Relaxed structures: Pm-3m YZn(100) on Pc Ag2ZnSiO4(010)

6 cells of YZn(100) on 2 of Ag2ZnSiO4(010), with [010] along [101]; the film is strained by +1.8% and −2.4% in the plane and +0.3% along its normal. The learned potential PET-MAD placed the film on the substrate, for up to three pairs of terminations. DFT then relaxed up to 6 Å on each side of the interface, with the rest of the substrate held and the rest of the film rigid, and the same atoms of each slab alone.

The interface (40 Ag, 80 O, 20 Si, 24 Y and 44 Zn atoms), relaxed in r2SCAN+rVV10:
208
Lattice="-0.1169 6.9467 0 -10.8369 0 0 0 0 53.76" pbc="T T F"
O -8.583 6.5 6.876
O -3.165 6.5 6.876
O -8.856 3.814 7.228
O -3.437 3.814 7.228
Ag -10.617 0.048 7.339
Ag -5.198 0.048 7.339
Ag -8.21 1.662 7.375
Ag -2.791 1.662 7.375
Zn -10.68 3.638 7.603
Zn -5.262 3.638 7.603
O -6.503 5.029 7.609
O -1.085 5.029 7.609
Si -8.131 5.21 7.725
Si -2.712 5.21 7.725
O -5.896 2.003 8.331
O -0.478 2.003 8.331
O -8.563 5.394 9.319
O -3.144 5.394 9.319
Si -10.85 1.705 9.885
Si -5.431 1.705 9.885
O -9.253 1.45 9.992
O -3.834 1.45 9.992
Ag -10.89 5.235 10.046
Ag -5.471 5.235 10.046
O -6.233 0.392 10.422
O -0.814 0.392 10.422
Ag -8.142 3.416 10.416
Ag -2.723 3.416 10.416
Zn -8.247 6.918 10.471
Zn -2.828 6.918 10.471
O -5.826 3.042 10.749
O -0.407 3.042 10.749
O -8.592 6.499 12.361
O -3.174 6.499 12.361
Zn -10.867 3.457 12.609
Zn -5.448 3.457 12.609
O -8.962 3.853 12.683
O -3.544 3.853 12.683
Ag -10.887 6.924 12.655
Ag -5.468 6.924 12.655
O -6.569 4.944 13.138
O -1.151 4.944 13.138
Ag -8.177 1.725 13.155
Ag -2.759 1.725 13.155
Si -8.181 5.177 13.241
Si -2.763 5.177 13.241
O -5.86 1.953 13.766
O -0.442 1.953 13.766
O -8.628 5.426 14.795
O -3.209 5.426 14.795
Si -10.832 1.704 15.32
Si -5.413 1.704 15.32
O -9.22 1.471 15.423
O -3.802 1.471 15.423
Ag -5.526 5.198 15.406
Ag -0.108 5.198 15.406
O -6.195 0.38 15.878
O -0.776 0.38 15.878
Ag -8.119 3.451 15.906
Ag -2.7 3.451 15.906
Zn -8.216 6.93 15.952
Zn -2.797 6.93 15.952
O -5.824 3.026 16.2
O -0.406 3.026 16.2
O -8.592 6.499 17.82
O -3.174 6.499 17.82
Zn -10.867 3.457 18.068
Zn -5.448 3.457 18.068
O -8.962 3.853 18.142
O -3.544 3.853 18.142
Ag -10.887 6.924 18.114
Ag -5.468 6.924 18.114
Ag -8.177 1.725 18.614
Ag -2.759 1.725 18.614
O -6.569 4.944 18.597
O -1.151 4.944 18.597
Si -8.181 5.177 18.7
Si -2.763 5.177 18.7
O -5.86 1.953 19.225
O -0.442 1.953 19.225
O -8.628 5.426 20.254
O -3.209 5.426 20.254
Si -10.832 1.704 20.779
Si -5.413 1.704 20.779
O -9.22 1.471 20.882
O -3.802 1.471 20.882
Ag -5.526 5.198 20.865
Ag -0.108 5.198 20.865
O -6.195 0.38 21.337
O -0.776 0.38 21.337
Ag -8.119 3.451 21.365
Ag -2.7 3.451 21.365
Zn -8.216 6.93 21.411
Zn -2.797 6.93 21.411
O -5.824 3.026 21.66
O -0.406 3.026 21.66
O -8.592 6.499 23.279
O -3.174 6.499 23.279
Zn -10.867 3.457 23.527
Zn -5.448 3.457 23.527
O -8.962 3.853 23.601
O -3.544 3.853 23.601
Ag -10.887 6.924 23.573
Ag -5.468 6.924 23.573
Ag -8.177 1.725 24.073
Ag -2.759 1.725 24.073
O -6.569 4.944 24.056
O -1.151 4.944 24.056
Si -8.181 5.177 24.159
Si -2.763 5.177 24.159
O -5.86 1.953 24.684
O -0.442 1.953 24.684
O -8.628 5.426 25.713
O -3.209 5.426 25.713
Si -10.832 1.704 26.238
Si -5.413 1.704 26.238
O -9.22 1.471 26.341
O -3.802 1.471 26.341
Ag -5.526 5.198 26.325
Ag -0.108 5.198 26.325
O -6.195 0.38 26.796
O -0.776 0.38 26.796
Ag -8.119 3.451 26.824
Ag -2.7 3.451 26.824
Zn -8.216 6.93 26.87
Zn -2.797 6.93 26.87
O -5.824 3.026 27.119
O -0.406 3.026 27.119
O -8.878 6.223 28.526
O -3.549 6.19 28.459
O -9.08 3.544 28.903
O -1.421 4.759 29.015
Ag -0.275 6.832 28.982
Ag -5.458 0.338 29.122
Zn -0.165 3.337 29.069
Zn -5.622 3.353 29.126
Ag -3.098 1.918 29.174
Si -8.411 4.939 29.421
O -6.774 4.95 29.416
Ag -8.436 1.367 29.581
Si -2.864 5.239 29.589
O -3.919 4.017 29.909
O -6.754 2.5 30.689
O -0.912 2.458 30.849
O -9.073 5.121 30.89
O -2.54 6.139 30.935
Zn -10.39 0.99 31.134
Zn -3.826 0.536 31.222
Ag -5.626 5.505 31.351
Si -6.88 2.442 32.257
Si -1.645 2.587 32.275
Ag -0.622 5.915 32.378
Y -8.282 5.841 32.596
O -2.692 1.391 32.664
O -2.205 4.024 32.711
O -7.558 1.064 32.937
O -5.488 2.524 33.13
O -7.813 3.58 33.078
Ag -3.817 5.569 33.324
O -0.548 2.362 33.581
Y -9.226 2.14 34.186
Y -5.531 0.664 34.313
Y -1.813 0.659 34.61
Y -5.971 4.081 34.627
Y -1.633 4.095 34.806
Ag -9.97 5.925 34.92
Zn -7.637 6.184 36.084
Zn -3.83 5.706 36.181
Zn -3.866 2.412 36.355
Zn -7.39 2.151 36.472
Zn -0.337 2.164 36.773
Zn -0.604 6 36.895
Y -9.262 4.11 37.832
Y -5.672 0.503 38.063
Y -5.75 4.047 38.139
Y -9.268 0.608 38.191
Y -2.292 0.629 38.238
Y -2.192 4.052 38.259
Zn -7.561 2.325 39.903
Zn -3.949 2.325 39.903
Zn -0.336 2.325 39.903
Zn -7.619 5.798 39.903
Zn -4.007 5.798 39.903
Zn -0.395 5.798 39.903
Y -9.338 0.588 41.685
Y -5.726 0.588 41.685
Y -2.113 0.588 41.685
Y -9.396 4.062 41.685
Y -5.784 4.062 41.685
Y -2.172 4.062 41.685
Zn -7.559 2.326 43.455
Zn -3.946 2.326 43.455
Zn -0.334 2.326 43.455
Zn -7.617 5.799 43.455
Zn -4.005 5.799 43.455
Zn -0.392 5.799 43.455
Y -9.339 0.584 45.25
Y -5.727 0.584 45.25
Y -2.115 0.584 45.25
Y -9.398 4.057 45.25
Y -5.785 4.057 45.25
Y -2.173 4.057 45.25
Zn -7.56 2.321 46.864
Zn -3.947 2.321 46.864
Zn -0.335 2.321 46.864
Zn -7.618 5.795 46.864
Zn -4.006 5.795 46.864
Zn -0.394 5.795 46.864

The strained slab of Pm-3m YZn(100) alone (24 Y and 24 Zn atoms), relaxed in r2SCAN+rVV10:
48
Lattice="-0.1169 6.9467 0 -10.8369 0 0 0 0 25.6" pbc="T T F"
Y -9.072 0.248 6.697
Y -5.457 0.253 6.691
Y -1.845 0.259 6.694
Y -9.126 3.724 6.691
Y -5.511 3.729 6.692
Y -1.9 3.733 6.694
Zn -7.288 1.991 8.337
Zn -3.675 1.992 8.336
Zn -0.064 1.997 8.339
Zn -7.349 5.466 8.335
Zn -3.735 5.471 8.338
Zn -0.121 5.463 8.344
Y -9.064 0.256 10.191
Y -5.452 0.256 10.186
Y -1.841 0.253 10.185
Y -9.128 3.729 10.182
Y -5.517 3.729 10.185
Y -1.906 3.726 10.187
Zn -7.289 1.993 11.947
Zn -3.677 1.993 11.947
Zn -0.065 1.993 11.947
Zn -7.348 5.466 11.947
Zn -3.735 5.466 11.947
Zn -0.123 5.466 11.947
Y -9.066 0.256 13.729
Y -5.454 0.256 13.729
Y -1.841 0.256 13.729
Y -9.124 3.729 13.729
Y -5.512 3.729 13.729
Y -1.9 3.729 13.729
Zn -7.287 1.993 15.499
Zn -3.674 1.993 15.499
Zn -0.062 1.993 15.499
Zn -7.345 5.467 15.499
Zn -3.733 5.467 15.499
Zn -0.12 5.467 15.499
Y -9.068 0.251 17.294
Y -5.455 0.251 17.294
Y -1.843 0.251 17.294
Y -9.126 3.725 17.294
Y -5.514 3.725 17.294
Y -1.901 3.725 17.294
Zn -7.288 1.989 18.909
Zn -3.676 1.989 18.909
Zn -0.063 1.989 18.909
Zn -7.346 5.463 18.909
Zn -3.734 5.463 18.909
Zn -0.122 5.463 18.909

The interface (40 Ag, 80 O, 20 Si, 24 Y and 44 Zn atoms), relaxed in r2SCAN+rVV10:
208
Lattice="-0.1169 6.9467 0 -10.8369 0 0 0 0 53.76" pbc="T T F"
O -8.583 6.5 7.225
O -3.165 6.5 7.225
O -8.856 3.814 7.578
O -3.437 3.814 7.578
Ag -10.617 0.048 7.688
Ag -5.198 0.048 7.688
Ag -8.21 1.662 7.724
Ag -2.791 1.662 7.724
Zn -10.68 3.638 7.952
Zn -5.262 3.638 7.952
O -6.503 5.029 7.958
O -1.085 5.029 7.958
Si -8.131 5.21 8.075
Si -2.712 5.21 8.075
O -5.896 2.003 8.68
O -0.478 2.003 8.68
O -8.563 5.394 9.668
O -3.144 5.394 9.668
Si -10.85 1.705 10.234
Si -5.431 1.705 10.234
O -9.253 1.45 10.341
O -3.834 1.45 10.341
Ag -10.89 5.235 10.395
Ag -5.471 5.235 10.395
O -6.233 0.392 10.771
O -0.814 0.392 10.771
Ag -8.142 3.416 10.765
Ag -2.723 3.416 10.765
Zn -8.247 6.918 10.82
Zn -2.828 6.918 10.82
O -5.826 3.042 11.098
O -0.407 3.042 11.098
O -8.592 6.499 12.71
O -3.174 6.499 12.71
Zn -10.867 3.457 12.958
Zn -5.448 3.457 12.958
O -8.962 3.853 13.032
O -3.544 3.853 13.032
Ag -10.887 6.924 13.004
Ag -5.468 6.924 13.004
Ag -8.177 1.725 13.504
Ag -2.759 1.725 13.504
O -6.569 4.944 13.487
O -1.151 4.944 13.487
Si -8.181 5.177 13.59
Si -2.763 5.177 13.59
O -5.86 1.953 14.115
O -0.442 1.953 14.115
O -8.628 5.426 15.144
O -3.209 5.426 15.144
Si -10.832 1.704 15.669
Si -5.413 1.704 15.669
O -9.22 1.471 15.772
O -3.802 1.471 15.772
Ag -5.526 5.198 15.755
Ag -0.108 5.198 15.755
O -6.195 0.38 16.227
O -0.776 0.38 16.227
Ag -8.119 3.451 16.255
Ag -2.7 3.451 16.255
Zn -8.216 6.93 16.301
Zn -2.797 6.93 16.301
O -5.824 3.026 16.549
O -0.406 3.026 16.549
O -8.592 6.499 18.169
O -3.174 6.499 18.169
Zn -10.867 3.457 18.417
Zn -5.448 3.457 18.417
O -8.962 3.853 18.491
O -3.544 3.853 18.491
Ag -10.887 6.924 18.463
Ag -5.468 6.924 18.463
O -6.569 4.944 18.946
O -1.151 4.944 18.946
Ag -8.177 1.725 18.963
Ag -2.759 1.725 18.963
Si -8.181 5.177 19.049
Si -2.763 5.177 19.049
O -5.86 1.953 19.574
O -0.442 1.953 19.574
O -8.628 5.426 20.604
O -3.209 5.426 20.604
Si -10.832 1.704 21.128
Si -5.413 1.704 21.128
O -9.22 1.471 21.231
O -3.802 1.471 21.231
Ag -5.526 5.198 21.215
Ag -0.108 5.198 21.215
O -6.195 0.38 21.686
O -0.776 0.38 21.686
Ag -8.119 3.451 21.714
Ag -2.7 3.451 21.714
Zn -8.216 6.93 21.76
Zn -2.797 6.93 21.76
O -5.824 3.026 22.009
O -0.406 3.026 22.009
O -8.592 6.499 23.628
O -3.174 6.499 23.628
Zn -10.867 3.457 23.876
Zn -5.448 3.457 23.876
O -8.962 3.853 23.95
O -3.544 3.853 23.95
Ag -10.887 6.924 23.922
Ag -5.468 6.924 23.922
Ag -8.177 1.725 24.422
Ag -2.759 1.725 24.422
O -6.569 4.944 24.405
O -1.151 4.944 24.405
Si -8.181 5.177 24.508
Si -2.763 5.177 24.508
O -5.86 1.953 25.033
O -0.442 1.953 25.033
O -8.628 5.426 26.062
O -3.209 5.426 26.062
Si -10.832 1.704 26.587
Si -5.413 1.704 26.587
O -9.22 1.471 26.691
O -3.802 1.471 26.691
Ag -5.526 5.198 26.674
Ag -0.108 5.198 26.674
O -6.195 0.38 27.146
O -0.776 0.38 27.146
Ag -8.119 3.451 27.173
Ag -2.7 3.451 27.173
Zn -8.216 6.93 27.219
Zn -2.797 6.93 27.219
O -5.824 3.026 27.468
O -0.406 3.026 27.468
O -3.455 6.53 28.99
O -8.766 6.581 29.078
Ag -0.105 0.264 29.329
O -3.639 3.843 29.302
O -1.272 5.059 29.295
Ag -5.596 0.287 29.431
Ag -2.502 1.806 29.424
Zn -5.546 3.524 29.411
Zn -0.096 3.546 29.399
O -9.022 3.896 29.383
O -6.66 5.072 29.487
Ag -8.175 1.803 29.713
Si -2.832 5.198 29.701
Si -8.219 5.239 29.879
O -5.712 2.985 31.344
O -0.321 2.989 31.31
O -3.001 5.381 31.316
O -0.52 0.343 31.524
O -3.442 1.513 31.516
O -8.493 5.438 31.48
O -5.89 0.375 31.759
Si -4.976 1.706 32.016
O -8.977 1.529 32.062
Si -10.61 1.675 32.072
Zn -2.348 0.043 32.235
Zn -7.822 6.913 32.515
Ag -2.445 3.497 32.561
Ag -0.148 5.203 32.694
Ag -4.751 5.351 32.813
Ag -7.272 3.806 32.87
O -4.798 1.909 33.692
O -0.083 1.745 33.757
Zn -8.806 2.035 34.084
Zn -2.407 1.587 34.205
Zn -2.438 5.409 34.241
Zn -9.055 5.138 34.282
Zn -6.464 1.304 34.52
Zn -6.455 5.604 34.588
Y -4.357 3.455 35.3
Y -0.48 3.466 35.294
Y -0.282 0.071 35.395
Y -4.131 0.019 35.823
Y -7.782 3.511 36.215
Y -7.97 0.083 36.323
Zn -2.278 1.984 37.337
Zn -2.314 5.031 37.282
Zn -5.854 1.778 37.617
Zn -9.888 1.91 37.605
Zn -9.917 5.12 37.565
Zn -5.921 5.261 37.572
Y -7.793 0.048 39.382
Y -4.18 0.048 39.382
Y -0.568 0.048 39.382
Y -7.851 3.521 39.382
Y -4.239 3.521 39.382
Y -0.626 3.521 39.382
Zn -9.628 1.785 41.164
Zn -6.016 1.785 41.164
Zn -2.403 1.785 41.164
Zn -9.686 5.258 41.164
Zn -6.074 5.258 41.164
Zn -2.462 5.258 41.164
Y -7.794 0.047 42.925
Y -4.181 0.047 42.925
Y -0.569 0.047 42.925
Y -7.852 3.52 42.925
Y -4.24 3.52 42.925
Y -0.627 3.52 42.925
Zn -9.629 1.784 44.77
Zn -6.017 1.784 44.77
Zn -2.405 1.784 44.77
Zn -9.688 5.258 44.77
Zn -6.075 5.258 44.77
Zn -2.463 5.258 44.77
Y -7.796 0.043 46.409
Y -4.183 0.043 46.409
Y -0.571 0.043 46.409
Y -7.854 3.516 46.409
Y -4.242 3.516 46.409
Y -0.63 3.516 46.409

The strained slab of Pm-3m YZn(100) alone (24 Y and 24 Zn atoms), relaxed in r2SCAN+rVV10:
48
Lattice="-0.1169 6.9467 0 -10.8369 0 0 0 0 25.6" pbc="T T F"
Zn -9.447 1.423 6.593
Zn -5.828 1.423 6.593
Zn -2.222 1.423 6.594
Zn -9.527 5.569 6.593
Zn -5.915 5.569 6.594
Zn -2.306 5.57 6.594
Y -7.68 3.496 8.137
Y -4.068 3.497 8.139
Y -0.456 3.497 8.138
Y -7.622 0.023 8.415
Y -4.01 0.023 8.418
Y -0.397 0.023 8.416
Zn -9.464 1.91 10.077
Zn -5.853 1.91 10.078
Zn -2.239 1.91 10.078
Zn -9.507 5.083 10.077
Zn -5.896 5.083 10.078
Zn -2.283 5.083 10.078
Y -7.622 0.023 11.881
Y -4.009 0.023 11.881
Y -0.397 0.023 11.881
Y -7.68 3.497 11.881
Y -4.068 3.497 11.881
Y -0.455 3.497 11.881
Zn -9.457 1.76 13.663
Zn -5.845 1.76 13.663
Zn -2.232 1.76 13.663
Zn -9.515 5.233 13.663
Zn -5.903 5.233 13.663
Zn -2.291 5.233 13.663
Y -7.623 0.022 15.424
Y -4.01 0.022 15.424
Y -0.398 0.022 15.424
Y -7.681 3.495 15.424
Y -4.069 3.495 15.424
Y -0.456 3.495 15.424
Zn -9.458 1.759 17.269
Zn -5.846 1.759 17.269
Zn -2.234 1.759 17.269
Zn -9.517 5.233 17.269
Zn -5.904 5.233 17.269
Zn -2.292 5.233 17.269
Y -7.625 0.018 18.908
Y -4.012 0.018 18.908
Y -0.4 0.018 18.908
Y -7.683 3.492 18.908
Y -4.071 3.492 18.908
Y -0.459 3.492 18.908
